Relaxed surfaces of CaTa2O6 (Pnma)

Miller indices refer to the conventional cell with roughly a = 11.1 Å, b = 7.5 Å, c = 5.4 Å. A slab's termination, or an adsorbate's site, needn't be the most stable one. Unless it was free, the lattice is the bulk crystal's, which may come from another functional.

A (201) slab (12 Ca, 72 O and 24 Ta atoms), relaxed in r2SCAN:
108
Lattice="7.5051 0 0 0 15.4326 0 0 0 26.1673" pbc="T T F"
O 1.876 1.436 7.376
O 5.629 12.844 7.534
O 0.266 14.537 7.505
O 3.487 14.537 7.505
O 5.629 0.891 7.737
Ta 0.073 0.887 8.024
Ta 3.68 0.887 8.024
Ca 1.876 4.151 8.024
O 1.876 12.458 8.288
Ta 3.853 12.691 8.302
Ta 7.404 12.691 8.302
O 0.454 5.9 8.427
O 3.298 5.9 8.427
O 3.867 2.886 8.51
O 7.391 2.886 8.51
O 3.974 10.84 8.454
O 7.284 10.84 8.454
Ca 5.629 9.357 9.26
Ca 1.876 10.143 9.424
O 5.629 6.865 9.809
O 0.254 0.688 9.853
O 3.498 0.688 9.853
O 4.215 13.273 10.03
O 7.042 13.273 10.03
Ta 0.05 6.475 10.067
Ta 3.703 6.475 10.067
O 0.297 8.446 10.118
O 3.455 8.446 10.118
O 1.876 3.177 10.216
Ta 3.816 2.916 10.447
Ta 7.442 2.916 10.447
O 5.629 2.188 10.662
O 1.876 6.191 10.824
Ca 5.629 15.237 10.793
O 4.227 4.669 10.899
O 7.03 4.669 10.899
O 0.475 10.806 11.391
O 3.277 10.806 11.391
O 1.876 13.228 11.495
O 5.629 9.368 11.573
Ca 1.876 0.215 11.671
Ta 0.06 12.557 11.865
Ta 3.693 12.557 11.865
Ta 3.788 8.928 12.138
Ta 7.47 8.928 12.138
O 0.405 2.141 12.227
O 3.347 2.141 12.227
O 5.629 12.259 12.154
O 4.069 7.08 12.299
O 7.188 7.08 12.299
O 4.051 14.631 12.39
O 7.206 14.631 12.39
O 1.876 8.69 12.538
Ca 5.629 5.414 12.966
Ca 1.876 6.292 13.201
O 5.629 3.016 13.629
O 0.299 12.507 13.778
O 3.454 12.507 13.778
O 0.317 4.626 13.869
O 3.436 4.626 13.869
O 4.158 9.565 13.94
O 7.1 9.565 13.94
Ta 0.035 2.778 14.029
Ta 3.717 2.778 14.029
O 1.876 14.879 14.013
Ta 3.812 14.581 14.302
Ta 7.445 14.581 14.302
Ca 5.629 11.49 14.496
O 1.876 2.338 14.594
O 5.629 13.911 14.673
O 4.228 0.9 14.776
O 7.03 0.9 14.776
O 5.629 5.515 15.344
O 0.475 7.036 15.268
O 3.278 7.036 15.268
Ca 1.876 11.901 15.375
O 1.876 9.518 15.505
Ta 0.064 8.79 15.721
Ta 3.689 8.79 15.721
O 4.05 3.26 16.049
O 7.208 3.26 16.049
O 5.629 8.529 15.952
Ta 3.802 5.231 16.1
Ta 7.455 5.231 16.1
O 0.463 13.865 16.137
O 3.29 13.865 16.137
O 4.007 11.018 16.315
O 7.251 11.018 16.315
O 1.876 4.84 16.358
Ca 5.629 1.563 16.743
Ca 1.876 2.348 16.908
O 0.222 0.866 17.713
O 3.531 0.866 17.713
O 4.207 5.806 17.741
O 7.051 5.806 17.741
O 0.114 8.82 17.657
O 3.638 8.82 17.657
Ta 0.101 14.447 17.865
Ta 3.652 14.447 17.865
O 5.629 14.681 17.879
Ca 5.629 7.555 18.144
Ta 3.826 10.818 18.143
Ta 7.432 10.818 18.143
O 1.876 10.815 18.43
O 1.876 14.295 18.633
O 4.018 12.602 18.663
O 7.24 12.602 18.663
O 5.629 10.27 18.791

A (010) slab (8 Ca, 48 O and 16 Ta atoms), relaxed in r2SCAN:
72
Lattice="5.3626 0 0 0 11.0967 0 0 0 30.0302" pbc="T T F"
O 4.432 4.213 7.374
O 4.929 7.232 7.444
Ca 3.052 5.994 7.567
O 1.032 2.5 8.698
O 2.035 7.997 8.732
O 1.274 5.36 8.912
Ta 5.174 3.963 8.988
O 1.587 10.854 8.981
Ta 0.216 7.135 9.121
Ta 2.403 1.486 9.61
O 4.195 5.77 9.592
Ta 2.861 9.523 9.579
O 3.898 0.182 9.693
O 3.58 2.992 9.713
O 4.653 8.757 9.763
Ca 2.48 5.095 11.103
O 0.364 3.928 11.164
O 0.904 6.942 11.173
O 1.737 1.334 11.301
O 2.277 9.458 11.306
Ca 0.149 10.616 11.293
O 3.394 3.152 12.632
O 4.147 5.794 12.732
O 4.604 8.731 12.657
O 3.88 0.242 12.851
Ta 5.2 3.979 12.948
Ta 0.24 7.101 12.9
Ta 2.5 1.586 13.267
O 1.225 5.306 13.368
Ta 2.913 9.546 13.371
O 1.454 10.85 13.505
O 0.714 2.381 13.58
O 1.944 7.92 13.603
O 4.487 4.2 14.931
Ca 2.891 6.01 14.914
O 5.033 7.165 14.961
Ca 5.153 0.462 15.116
O 3.011 1.617 15.069
O 3.556 9.749 15.099
O 0.737 2.372 16.427
O 1.967 7.929 16.45
O 1.227 5.301 16.525
Ta 5.131 3.998 16.66
O 1.456 10.854 16.662
Ta 0.182 7.134 16.763
Ta 2.441 1.553 17.131
Ta 2.844 9.527 17.082
O 4.164 5.79 17.179
O 3.897 0.246 17.298
O 3.44 3.183 17.373
O 4.65 8.701 17.398
O 0.404 3.909 18.724
Ca 2.532 5.067 18.737
O 0.944 6.883 18.73
O 1.777 1.393 18.857
O 2.317 9.476 18.866
Ca 0.201 10.643 18.928
O 3.391 3.208 20.267
O 4.146 5.73 20.338
O 4.464 8.54 20.317
O 3.849 0.222 20.438
Ta 0.278 7.035 20.42
Ta 5.183 3.975 20.451
Ta 2.465 1.587 20.909
O 1.095 5.306 21.049
Ta 2.87 9.511 21.042
O 1.407 10.908 21.118
O 0.646 2.449 21.298
O 1.65 8.048 21.333
Ca 4.992 0.446 22.463
O 3.115 1.683 22.586
O 3.612 9.762 22.656

A (001) slab (8 Ca, 48 O and 16 Ta atoms), relaxed in r2SCAN:
72
Lattice="7.5051 0 0 0 11.0967 0 0 0 25.5193" pbc="T T F"
O 0.203 5.295 7.579
O 3.549 5.295 7.579
O 5.629 7.199 7.817
O 0.369 2.219 8.095
O 3.384 2.219 8.095
O 1.876 7.343 8.434
Ta 3.816 6.94 8.53
Ta 7.441 6.94 8.53
Ta 0.046 3.814 8.849
Ta 3.706 3.814 8.849
O 5.629 3.945 8.77
Ca 5.629 10.513 8.848
Ca 1.876 0.76 9.07
O 4.092 8.829 9.309
O 7.165 8.829 9.309
O 1.876 4.185 9.576
O 3.997 5.997 10.074
O 7.261 5.997 10.074
O 4.044 0.318 10.171
O 7.214 0.318 10.171
O 1.876 9.821 10.496
O 4.125 3.199 10.781
O 7.133 3.199 10.781
Ta 0.072 9.488 11.138
Ta 3.681 9.488 11.138
O 1.876 1.581 11.23
Ca 1.876 5.819 11.294
O 5.629 9.501 11.511
Ca 5.629 4.999 11.622
Ta 3.804 1.568 11.669
Ta 7.453 1.568 11.669
O 0.468 7.888 12.064
O 3.285 7.888 12.064
O 5.629 1.354 12.348
O 0.276 10.782 12.612
O 3.477 10.782 12.612
O 0.276 5.234 12.908
O 3.477 5.234 12.908
O 5.629 6.903 13.171
O 0.468 2.34 13.456
O 3.285 2.34 13.456
Ta 3.804 7.116 13.85
Ta 7.453 7.116 13.85
Ca 5.629 10.547 13.897
O 5.629 3.953 14.008
Ca 1.876 0.271 14.226
O 1.876 7.129 14.29
Ta 0.072 3.94 14.382
Ta 3.681 3.94 14.382
O 4.125 8.747 14.738
O 7.133 8.747 14.738
O 1.876 4.272 15.023
O 4.044 5.866 15.348
O 7.214 5.866 15.348
O 3.997 0.449 15.445
O 7.261 0.449 15.445
O 1.876 9.733 15.944
O 4.092 3.28 16.211
O 7.165 3.28 16.211
Ca 1.876 6.308 16.449
Ca 5.629 4.965 16.671
Ta 0.046 9.362 16.67
Ta 3.706 9.362 16.67
O 5.629 9.493 16.749
Ta 3.816 1.392 16.99
Ta 7.441 1.392 16.99
O 1.876 1.795 17.085
O 0.369 7.768 17.425
O 3.384 7.768 17.425
O 5.629 1.65 17.702
O 0.203 10.843 17.94
O 3.549 10.843 17.94
